Relaxed structures: P-3m1 BaMg2P2(0001) on P3121 Se(10-10)

4 cells of BaMg2P2(0001) on 3 of Se(10-10), with [11-20] along [1-210]; the film is strained by +0.2% and −0.9% in the plane and +0.2% along its normal. The learned potential PET-MAD placed the film on the substrate, for up to three pairs of terminations. DFT then relaxed up to 6 Å on each side of the interface, with the rest of the substrate held and the rest of the film rigid, and the same atoms of each slab alone.

The interface (12 Ba, 24 Mg, 24 P and 54 Se atoms), relaxed in r2SCAN+rVV10:
114
Lattice="4.312 0 0 0 15.0937 0 0 0 57.6" pbc="T T F"
Se 2.602 4.926 6.96
Se 2.602 9.957 6.96
Se 2.602 14.988 6.96
Se 1.185 1.598 7.739
Se 1.185 6.629 7.739
Se 1.185 11.66 7.739
Se 2.619 3.26 8.655
Se 2.619 8.291 8.655
Se 2.619 13.322 8.655
Se 0.456 5.018 10.84
Se 0.456 10.05 10.84
Se 0.456 15.081 10.84
Se 3.33 1.677 11.685
Se 3.33 6.708 11.685
Se 3.33 11.739 11.685
Se 0.491 3.354 12.535
Se 0.491 8.385 12.535
Se 0.491 13.417 12.535
Se 2.647 0 14.568
Se 2.647 5.031 14.568
Se 2.647 10.062 14.568
Se 1.174 1.677 15.419
Se 1.174 6.708 15.419
Se 1.174 11.739 15.419
Se 2.647 3.354 16.27
Se 2.647 8.385 16.27
Se 2.647 13.417 16.27
Se 0.491 0 18.302
Se 0.491 5.031 18.302
Se 0.491 10.062 18.302
Se 3.33 1.677 19.153
Se 3.33 6.708 19.153
Se 3.33 11.739 19.153
Se 0.491 3.354 20.004
Se 0.491 8.385 20.004
Se 0.491 13.417 20.004
Se 2.647 0 22.037
Se 2.647 5.031 22.037
Se 2.647 10.062 22.037
Se 1.135 6.688 22.813
Se 1.161 11.755 22.844
Se 1.235 1.7 22.96
Se 2.583 8.352 23.708
Se 2.726 3.379 23.756
Se 2.575 13.446 23.752
Se 0.448 10.098 25.564
Se 0.875 4.924 26.07
Se 4.284 0.275 26.239
Se 3.201 11.609 26.474
Se 3.645 6.555 26.694
Se 2.837 1.841 27.211
Se 0.873 8.469 27.252
Se 0.24 13.325 27.556
Se 4.199 3.371 28.651
Mg 3.404 6.038 29.332
Mg 1.2 9.263 29.837
Mg 1.38 1.381 29.905
Mg 3.398 12.903 29.958
P 1.257 6.686 30.51
P 3.375 10.427 30.647
P 1.285 14.122 30.696
P 3.496 2.661 30.762
Ba 1.295 4.212 32.688
Ba 3.423 7.92 32.677
Ba 1.254 11.638 32.733
Ba 3.453 0.279 32.812
P 1.281 1.607 34.844
P 3.437 5.38 34.844
P 1.281 9.154 34.844
P 3.437 12.927 34.844
Mg 3.437 2.869 35.604
Mg 1.281 6.643 35.604
Mg 3.437 10.416 35.604
Mg 1.281 14.19 35.604
Mg 1.28 1.6 37.463
Mg 3.436 5.374 37.463
Mg 1.28 9.147 37.463
Mg 3.436 12.921 37.463
P 3.435 2.864 38.223
P 1.279 6.638 38.223
P 3.435 10.411 38.223
P 1.279 14.184 38.223
Ba 3.436 0.348 40.332
Ba 1.28 4.122 40.332
Ba 3.436 7.895 40.332
Ba 1.28 11.668 40.332
P 1.281 1.607 42.44
P 3.437 5.38 42.44
P 1.281 9.154 42.44
P 3.437 12.927 42.44
Mg 3.437 2.869 43.2
Mg 1.281 6.643 43.2
Mg 3.437 10.416 43.2
Mg 1.281 14.19 43.2
Mg 1.28 1.6 45.059
Mg 3.436 5.374 45.059
Mg 1.28 9.147 45.059
Mg 3.436 12.921 45.059
P 3.435 2.864 45.819
P 1.279 6.638 45.819
P 3.435 10.411 45.819
P 1.279 14.184 45.819
Ba 3.437 0.353 47.91
Ba 1.281 4.126 47.91
Ba 3.437 7.9 47.91
Ba 1.281 11.673 47.91
P 1.278 1.608 50.095
P 3.433 5.381 50.095
P 1.278 9.155 50.095
P 3.433 12.928 50.095
Mg 3.433 2.872 50.651
Mg 1.277 6.645 50.651
Mg 3.433 10.418 50.651
Mg 1.277 14.192 50.651

The strained slab of P-3m1 BaMg2P2(0001) alone (12 Ba, 24 Mg and 24 P atoms), relaxed in r2SCAN+rVV10:
60
Lattice="4.312 0 0 0 15.0937 0 0 0 34.56" pbc="T T F"
Mg 1.291 1.636 6.944
Mg 3.447 5.409 6.944
Mg 1.291 9.183 6.944
Mg 3.447 12.957 6.944
P 3.447 2.899 7.516
P 1.291 6.673 7.515
P 3.447 10.446 7.516
P 1.291 14.22 7.516
Ba 3.448 0.386 9.685
Ba 1.292 4.159 9.686
Ba 3.448 7.933 9.684
Ba 1.292 11.706 9.686
P 1.294 1.648 11.794
P 3.45 5.421 11.794
P 1.294 9.194 11.794
P 3.45 12.968 11.794
Mg 3.449 2.91 12.554
Mg 1.293 6.684 12.554
Mg 3.449 10.457 12.554
Mg 1.293 14.231 12.554
Mg 1.292 1.641 14.413
Mg 3.448 5.415 14.413
Mg 1.292 9.188 14.413
Mg 3.448 12.961 14.413
P 3.448 2.905 15.174
P 1.292 6.678 15.174
P 3.448 10.452 15.174
P 1.292 14.225 15.174
Ba 3.449 0.389 17.282
Ba 1.293 4.162 17.282
Ba 3.449 7.936 17.282
Ba 1.293 11.709 17.282
P 1.294 1.648 19.39
P 3.45 5.421 19.39
P 1.294 9.194 19.39
P 3.45 12.968 19.39
Mg 3.449 2.91 20.15
Mg 1.293 6.684 20.15
Mg 3.449 10.457 20.15
Mg 1.293 14.231 20.15
Mg 1.292 1.641 22.009
Mg 3.448 5.415 22.009
Mg 1.292 9.188 22.009
Mg 3.448 12.961 22.009
P 3.448 2.905 22.77
P 1.292 6.678 22.77
P 3.448 10.452 22.77
P 1.292 14.225 22.77
Ba 3.45 0.394 24.86
Ba 1.294 4.167 24.86
Ba 3.45 7.941 24.86
Ba 1.294 11.714 24.86
P 1.29 1.649 27.045
P 3.446 5.422 27.045
P 1.29 9.196 27.045
P 3.446 12.969 27.045
Mg 3.445 2.913 27.601
Mg 1.289 6.686 27.601
Mg 3.445 10.459 27.601
Mg 1.289 14.233 27.601
